Relaxed surfaces of Mn2Si (P4/nmm)

Miller indices refer to the conventional cell with roughly a = 2.9 Å, c = 8.7 Å. A slab's termination, or an adsorbate's site, needn't be the most stable one. Unless it was free, the lattice is the bulk crystal's, which may come from another functional.

A (001) slab (8 Mn and 4 Si atoms), relaxed in r2SCAN:
12
Lattice="2.9917 0 0 0 2.9917 0 0 0 28.9009" pbc="T T F"
Si 2.244 2.244 7.201
Mn 0.748 0.748 8.155
Mn 2.244 2.244 9.741
Mn 0.748 0.748 11.14
Mn 2.244 2.244 12.696
Si 0.748 0.748 13.736
Si 2.244 2.244 15.165
Mn 0.748 0.748 16.204
Mn 2.244 2.244 17.76
Mn 0.748 0.748 19.16
Mn 2.244 2.244 20.746
Si 0.748 0.748 21.7

A (001) slab with H added as an adsorbate (1 H, 40 Mn and 20 Si atoms, net moment 1.6 μB), relaxed in r2SCAN with the first 30 atoms held:
61
Lattice="2.9917 5.9834 0 -5.9834 2.9917 0 0 0 28.9009" pbc="T T F"
Si -3.74 2.244 5.951
Si -0.748 2.244 5.951
Si -3.74 5.235 5.951
Si -0.748 5.235 5.951
Si 2.244 5.235 5.951
Mn -5.235 3.74 6.905
Mn -2.244 3.74 6.905
Mn 0.748 3.74 6.905
Mn -2.244 6.731 6.905
Mn 0.748 6.731 6.905
Mn -3.74 2.244 8.491
Mn -0.748 2.244 8.491
Mn -3.74 5.235 8.491
Mn -0.748 5.235 8.491
Mn 2.244 5.235 8.491
Mn -5.235 3.74 9.89
Mn -2.244 3.74 9.89
Mn 0.748 3.74 9.89
Mn -2.244 6.731 9.89
Mn 0.748 6.731 9.89
Mn -3.74 2.244 11.446
Mn -0.748 2.244 11.446
Mn -3.74 5.235 11.446
Mn -0.748 5.235 11.446
Mn 2.244 5.235 11.446
Si -5.235 3.74 12.486
Si -2.244 3.74 12.486
Si 0.748 3.74 12.486
Si -2.244 6.731 12.486
Si 0.748 6.731 12.486
Si -3.738 2.24 13.912
Si -0.75 2.247 13.913
Si -3.736 5.238 13.913
Si -0.748 5.236 13.914
Si 2.24 5.233 13.913
Mn -5.235 3.74 14.955
Mn -2.248 3.738 14.956
Mn 0.749 3.736 14.956
Mn -2.245 6.736 14.957
Mn 0.752 6.732 14.956
Mn -3.738 2.239 16.506
Mn -0.749 2.248 16.507
Mn -3.736 5.237 16.507
Mn -0.748 5.235 16.502
Mn 2.239 5.234 16.506
Mn -5.235 3.735 17.909
Mn -2.252 3.727 17.913
Mn 0.76 3.734 17.912
Mn -2.256 6.74 17.913
Mn 0.755 6.743 17.913
Mn -0.719 2.2 19.488
Mn -3.767 2.288 19.496
Mn -3.786 5.207 19.489
Mn 2.287 5.263 19.493
Mn -0.745 5.236 19.665
Si -2.283 6.762 20.449
Si -2.276 3.705 20.451
Si 0.784 3.703 20.452
Si 0.786 6.769 20.45
Si -5.236 3.741 20.679
H -5.238 3.74 22.166

A (001) slab (40 Mn and 20 Si atoms, net moment 0.8 μB), relaxed in r2SCAN with the first 30 atoms held:
60
Lattice="2.9917 5.9834 0 -5.9834 2.9917 0 0 0 28.9009" pbc="T T F"
Si -3.74 2.244 5.951
Si -0.748 2.244 5.951
Si -3.74 5.235 5.951
Si -0.748 5.235 5.951
Si 2.244 5.235 5.951
Mn -5.235 3.74 6.905
Mn -2.244 3.74 6.905
Mn 0.748 3.74 6.905
Mn -2.244 6.731 6.905
Mn 0.748 6.731 6.905
Mn -3.74 2.244 8.491
Mn -0.748 2.244 8.491
Mn -3.74 5.235 8.491
Mn -0.748 5.235 8.491
Mn 2.244 5.235 8.491
Mn -5.235 3.74 9.89
Mn -2.244 3.74 9.89
Mn 0.748 3.74 9.89
Mn -2.244 6.731 9.89
Mn 0.748 6.731 9.89
Mn -3.74 2.244 11.446
Mn -0.748 2.244 11.446
Mn -3.74 5.235 11.446
Mn -0.748 5.235 11.446
Mn 2.244 5.235 11.446
Si -5.235 3.74 12.486
Si -2.244 3.74 12.486
Si 0.748 3.74 12.486
Si -2.244 6.731 12.486
Si 0.748 6.731 12.486
Si -3.738 2.242 13.914
Si -0.749 2.245 13.914
Si -3.738 5.237 13.914
Si -0.748 5.236 13.912
Si 2.242 5.234 13.914
Mn -5.235 3.74 14.957
Mn -2.246 3.739 14.957
Mn 0.748 3.737 14.957
Mn -2.244 6.734 14.956
Mn 0.751 6.731 14.957
Mn -3.735 2.238 16.508
Mn -0.752 2.249 16.508
Mn -3.734 5.24 16.508
Mn -0.748 5.235 16.501
Mn 2.239 5.231 16.508
Mn -5.235 3.739 17.884
Mn -2.247 3.734 17.915
Mn 0.754 3.735 17.915
Mn -2.249 6.735 17.915
Mn 0.752 6.737 17.915
Mn -0.733 2.205 19.48
Mn -3.754 2.282 19.481
Mn -3.778 5.221 19.481
Mn 2.282 5.25 19.481
Mn -0.748 5.235 19.683
Si -5.236 3.739 20.478
Si -2.263 3.701 20.47
Si 0.787 3.72 20.47
Si -2.283 6.75 20.47
Si 0.768 6.77 20.47

A (001) slab with Cl added as an adsorbate (1 Cl, 40 Mn and 20 Si atoms, net moment 12.7 μB), relaxed in r2SCAN with the first 30 atoms held:
61
Lattice="2.9917 5.9834 0 -5.9834 2.9917 0 0 0 28.9009" pbc="T T F"
Si -3.74 2.244 5.951
Si -0.748 2.244 5.951
Si -3.74 5.235 5.951
Si -0.748 5.235 5.951
Si 2.244 5.235 5.951
Mn -5.235 3.74 6.905
Mn -2.244 3.74 6.905
Mn 0.748 3.74 6.905
Mn -2.244 6.731 6.905
Mn 0.748 6.731 6.905
Mn -3.74 2.244 8.491
Mn -0.748 2.244 8.491
Mn -3.74 5.235 8.491
Mn -0.748 5.235 8.491
Mn 2.244 5.235 8.491
Mn -5.235 3.74 9.89
Mn -2.244 3.74 9.89
Mn 0.748 3.74 9.89
Mn -2.244 6.731 9.89
Mn 0.748 6.731 9.89
Mn -3.74 2.244 11.446
Mn -0.748 2.244 11.446
Mn -3.74 5.235 11.446
Mn -0.748 5.235 11.446
Mn 2.244 5.235 11.446
Si -5.235 3.74 12.486
Si -2.244 3.74 12.486
Si 0.748 3.74 12.486
Si -2.244 6.731 12.486
Si 0.748 6.731 12.486
Si -3.74 2.242 13.912
Si -0.747 2.245 13.912
Si -3.738 5.235 13.912
Si -0.748 5.235 13.919
Si 2.242 5.236 13.912
Mn -5.235 3.74 14.941
Mn -2.245 3.736 14.954
Mn 0.752 3.739 14.954
Mn -2.247 6.732 14.954
Mn 0.749 6.735 14.954
Mn -3.759 2.23 16.503
Mn -0.728 2.258 16.503
Mn -3.726 5.216 16.503
Mn -0.748 5.235 16.521
Mn 2.23 5.255 16.503
Mn -5.235 3.74 17.815
Mn -2.195 3.68 17.935
Mn 0.808 3.789 17.935
Mn -2.304 6.682 17.935
Mn 0.699 6.791 17.935
Mn -3.996 2.233 19.541
Mn -0.491 2.255 19.541
Mn -3.729 4.979 19.541
Mn 2.233 5.492 19.541
Mn -0.748 5.235 19.729
Si -2.218 3.468 20.467
Si 1.02 3.765 20.467
Si -2.516 6.706 20.467
Si 0.722 7.003 20.467
Si -5.235 3.74 20.858
Cl -5.235 3.74 22.935

A (001) slab (40 Mn and 20 Si atoms, net moment 9.9 μB), relaxed in r2SCAN with the first 30 atoms held:
60
Lattice="2.9917 5.9834 0 -5.9834 2.9917 0 0 0 28.9009" pbc="T T F"
Si -3.74 2.244 5.951
Si -0.748 2.244 5.951
Si -3.74 5.235 5.951
Si -0.748 5.235 5.951
Si 2.244 5.235 5.951
Mn -5.235 3.74 6.905
Mn -2.244 3.74 6.905
Mn 0.748 3.74 6.905
Mn -2.244 6.731 6.905
Mn 0.748 6.731 6.905
Mn -3.74 2.244 8.491
Mn -0.748 2.244 8.491
Mn -3.74 5.235 8.491
Mn -0.748 5.235 8.491
Mn 2.244 5.235 8.491
Mn -5.235 3.74 9.89
Mn -2.244 3.74 9.89
Mn 0.748 3.74 9.89
Mn -2.244 6.731 9.89
Mn 0.748 6.731 9.89
Mn -3.74 2.244 11.446
Mn -0.748 2.244 11.446
Mn -3.74 5.235 11.446
Mn -0.748 5.235 11.446
Mn 2.244 5.235 11.446
Si -5.235 3.74 12.486
Si -2.244 3.74 12.486
Si 0.748 3.74 12.486
Si -2.244 6.731 12.486
Si 0.748 6.731 12.486
Si -3.734 2.235 13.902
Si -0.753 2.253 13.902
Si -3.731 5.241 13.902
Si -0.748 5.235 13.921
Si 2.235 5.23 13.902
Mn -5.235 3.74 14.948
Mn -2.253 3.737 14.96
Mn 0.751 3.73 14.96
Mn -2.247 6.741 14.96
Mn 0.757 6.734 14.96
Mn -3.745 2.229 16.472
Mn -0.742 2.258 16.472
Mn -3.725 5.23 16.472
Mn -0.748 5.235 16.524
Mn 2.229 5.241 16.472
Mn -5.235 3.74 17.777
Mn -2.201 3.688 18.006
Mn 0.8 3.783 18.006
Mn -2.296 6.688 18.006
Mn 0.705 6.783 18.006
Mn -0.432 2.208 19.536
Mn -4.055 2.279 19.536
Mn -3.775 4.92 19.536
Mn 2.279 5.551 19.536
Mn -0.748 5.235 19.995
Si -2.212 3.439 20.667
Si 1.048 3.772 20.667
Si -2.544 6.699 20.667
Si 0.716 7.032 20.667
Si -5.235 3.74 21.217

A (001) slab with H added as an adsorbate (1 H, 40 Mn and 20 Si atoms, net moment 9.5 μB), relaxed in r2SCAN with the first 30 atoms held:
61
Lattice="2.9917 5.9834 0 -5.9834 2.9917 0 0 0 28.9009" pbc="T T F"
Si -3.74 2.244 5.951
Si -0.748 2.244 5.951
Si -3.74 5.235 5.951
Si -0.748 5.235 5.951
Si 2.244 5.235 5.951
Mn -5.235 3.74 6.905
Mn -2.244 3.74 6.905
Mn 0.748 3.74 6.905
Mn -2.244 6.731 6.905
Mn 0.748 6.731 6.905
Mn -3.74 2.244 8.491
Mn -0.748 2.244 8.491
Mn -3.74 5.235 8.491
Mn -0.748 5.235 8.491
Mn 2.244 5.235 8.491
Mn -5.235 3.74 9.89
Mn -2.244 3.74 9.89
Mn 0.748 3.74 9.89
Mn -2.244 6.731 9.89
Mn 0.748 6.731 9.89
Mn -3.74 2.244 11.446
Mn -0.748 2.244 11.446
Mn -3.74 5.235 11.446
Mn -0.748 5.235 11.446
Mn 2.244 5.235 11.446
Si -5.235 3.74 12.486
Si -2.244 3.74 12.486
Si 0.748 3.74 12.486
Si -2.244 6.731 12.486
Si 0.748 6.731 12.486
Si -3.731 2.233 13.906
Si -0.756 2.254 13.906
Si -3.729 5.244 13.906
Si -0.748 5.235 13.92
Si 2.233 5.227 13.906
Mn -5.235 3.739 14.959
Mn -2.254 3.739 14.964
Mn 0.749 3.729 14.964
Mn -2.245 6.742 14.964
Mn 0.758 6.732 14.964
Mn -3.746 2.236 16.482
Mn -0.742 2.251 16.482
Mn -3.733 5.229 16.482
Mn -0.748 5.235 16.517
Mn 2.236 5.241 16.482
Mn -5.236 3.739 17.823
Mn -2.185 3.687 17.993
Mn 0.8 3.798 17.994
Mn -2.296 6.672 17.993
Mn 0.69 6.782 17.994
Mn -0.454 2.229 19.503
Mn -4.034 2.258 19.503
Mn -3.754 4.941 19.502
Mn 2.259 5.529 19.504
Mn -0.747 5.234 19.978
Si -2.222 3.443 20.652
Si 1.045 3.761 20.654
Si -2.539 6.708 20.653
Si 0.725 7.027 20.654
Si -5.234 3.74 20.973
H -5.233 3.74 22.456

A (001) slab with Cl added as an adsorbate (1 Cl, 40 Mn and 20 Si atoms, net moment 9.4 μB), relaxed in r2SCAN with the first 30 atoms held:
61
Lattice="2.9917 5.9834 0 -5.9834 2.9917 0 0 0 28.9009" pbc="T T F"
Si -3.74 2.244 5.951
Si -0.748 2.244 5.951
Si -3.74 5.235 5.951
Si -0.748 5.235 5.951
Si 2.244 5.235 5.951
Mn -5.235 3.74 6.905
Mn -2.244 3.74 6.905
Mn 0.748 3.74 6.905
Mn -2.244 6.731 6.905
Mn 0.748 6.731 6.905
Mn -3.74 2.244 8.491
Mn -0.748 2.244 8.491
Mn -3.74 5.235 8.491
Mn -0.748 5.235 8.491
Mn 2.244 5.235 8.491
Mn -5.235 3.74 9.89
Mn -2.244 3.74 9.89
Mn 0.748 3.74 9.89
Mn -2.244 6.731 9.89
Mn 0.748 6.731 9.89
Mn -3.74 2.244 11.446
Mn -0.748 2.244 11.446
Mn -3.74 5.235 11.446
Mn -0.748 5.235 11.446
Mn 2.244 5.235 11.446
Si -5.235 3.74 12.486
Si -2.244 3.74 12.486
Si 0.748 3.74 12.486
Si -2.244 6.731 12.486
Si 0.748 6.731 12.486
Si -3.732 2.236 13.907
Si -0.752 2.251 13.905
Si -3.736 5.237 13.907
Si -0.748 5.238 13.918
Si 2.236 5.233 13.898
Mn -5.237 3.733 14.951
Mn -2.248 3.741 14.964
Mn 0.752 3.737 14.96
Mn -2.251 6.74 14.962
Mn 0.759 6.731 14.96
Mn -3.741 2.232 16.48
Mn -0.731 2.256 16.473
Mn -3.747 5.216 16.485
Mn -0.75 5.248 16.517
Mn 2.238 5.241 16.459
Mn -5.273 3.718 17.831
Mn -2.184 3.686 17.975
Mn 0.808 3.818 17.973
Mn -2.314 6.682 17.98
Mn 0.732 6.774 18.007
Mn -4.018 2.243 19.429
Mn -0.471 2.258 19.466
Mn -3.759 4.936 19.473
Mn 2.31 5.634 19.679
Mn -0.732 5.239 19.943
Si -2.232 3.486 20.621
Si 1.078 3.767 20.575
Si -2.53 6.679 20.608
Si 0.688 7.071 20.681
Si -5.116 3.831 20.971
Cl -5.099 3.831 23.033

A (001) slab (40 Mn and 20 Si atoms, net moment 9.9 μB), relaxed in r2SCAN with the first 30 atoms held:
60
Lattice="2.9917 5.9834 0 -5.9834 2.9917 0 0 0 28.9009" pbc="T T F"
Si -3.74 2.244 5.951
Si -0.748 2.244 5.951
Si -3.74 5.235 5.951
Si -0.748 5.235 5.951
Si 2.244 5.235 5.951
Mn -5.235 3.74 6.905
Mn -2.244 3.74 6.905
Mn 0.748 3.74 6.905
Mn -2.244 6.731 6.905
Mn 0.748 6.731 6.905
Mn -3.74 2.244 8.491
Mn -0.748 2.244 8.491
Mn -3.74 5.235 8.491
Mn -0.748 5.235 8.491
Mn 2.244 5.235 8.491
Mn -5.235 3.74 9.89
Mn -2.244 3.74 9.89
Mn 0.748 3.74 9.89
Mn -2.244 6.731 9.89
Mn 0.748 6.731 9.89
Mn -3.74 2.244 11.446
Mn -0.748 2.244 11.446
Mn -3.74 5.235 11.446
Mn -0.748 5.235 11.446
Mn 2.244 5.235 11.446
Si -5.235 3.74 12.486
Si -2.244 3.74 12.486
Si 0.748 3.74 12.486
Si -2.244 6.731 12.486
Si 0.748 6.731 12.486
Si -3.729 2.242 13.913
Si -0.753 2.25 13.896
Si -3.734 5.235 13.909
Si -0.747 5.244 13.915
Si 2.232 5.226 13.895
Mn -5.249 3.729 14.952
Mn -2.235 3.744 14.96
Mn 0.746 3.732 14.954
Mn -2.248 6.745 14.969
Mn 0.763 6.734 14.961
Mn -3.72 2.265 16.507
Mn -0.74 2.262 16.463
Mn -3.757 5.191 16.48
Mn 2.217 5.218 16.452
Mn -0.735 5.26 16.512
Mn -5.395 3.722 17.871
Mn -2.28 6.73 17.939
Mn -2.108 3.679 18.036
Mn 0.818 3.805 18.055
Mn 0.75 6.739 18.107
Mn -3.669 5.051 19.243
Mn -4.051 2.368 19.39
Mn -0.508 2.259 19.671
Mn -0.621 5.046 20.163
Mn 2.376 5.693 20.188
Si -2.345 6.639 20.557
Si 0.518 7.111 20.738
Si -2.447 3.558 20.901
Si 1.257 3.555 20.887
Si -4.825 4.065 21.263
